Relaxed crystal structures

LaAs2 (P21/c), relaxed in r2SCAN:
{"group": "P2_1/n", "cell": {"a": 4.259, "b": 6.977, "c": 10.353, "beta": 96.63}, "sites": [["La", "4e", 0.7723, 0.1858, 0.3605], ["As", "4e", 0.2034, 0.3499, 0.1696], ["As", "4e", 0.8346, 0.123, 0.049]]}

LaSb2 (Cmce), relaxed in r2SCAN:
{"group": "Cmce", "cell": {"a": 6.355, "b": 6.229, "c": 18.91}, "sites": [["La", "8f", 0, 0.6345, 0.1101], ["Sb", "8f", 0, 0.1284, 0.0614], ["Sb", "8e", 0.25, 0.8692, 0.25]]}

LaSb2 (C2/m), relaxed in r2SCAN:
{"group": "C2/m", "cell": {"a": 18.115, "b": 4.46, "c": 4.532, "beta": 94.01}, "sites": [["La", "4i", 0.1074, 0, 0.7273], ["Sb", "4i", 0.5625, 0, 0.2051], ["Sb", "4i", 0.2492, 0, 0.2547]]}

LaAs2 (C2/m), relaxed in r2SCAN:
{"group": "C2/m", "cell": {"a": 17.466, "b": 4.072, "c": 4.277, "beta": 96.65}, "sites": [["La", "4i", 0.1071, 0, 0.7278], ["As", "4i", 0.5583, 0, 0.1845], ["As", "4i", 0.2467, 0, 0.3137]]}

LaAs2 (P-1), relaxed in r2SCAN:
{"group": "P-1", "cell": {"a": 4.088, "b": 4.208, "c": 9.077, "alpha": 98.06, "beta": 97.51, "gamma": 91.52}, "sites": [["La", "2i", 0.1792, 0.2035, 0.2191], ["As", "2i", 0.2448, 0.8099, 0.4943], ["As", "2i", 0.3589, 0.3408, 0.8862]]}

LaPt2 (P6/mmm), relaxed in r2SCAN:
{"group": "P6/mmm", "cell": {"a": 4.479, "c": 3.97}, "sites": [["La", "1a", 0, 0, 0], ["Pt", "2d", "1/3", "2/3", 0.5]]}
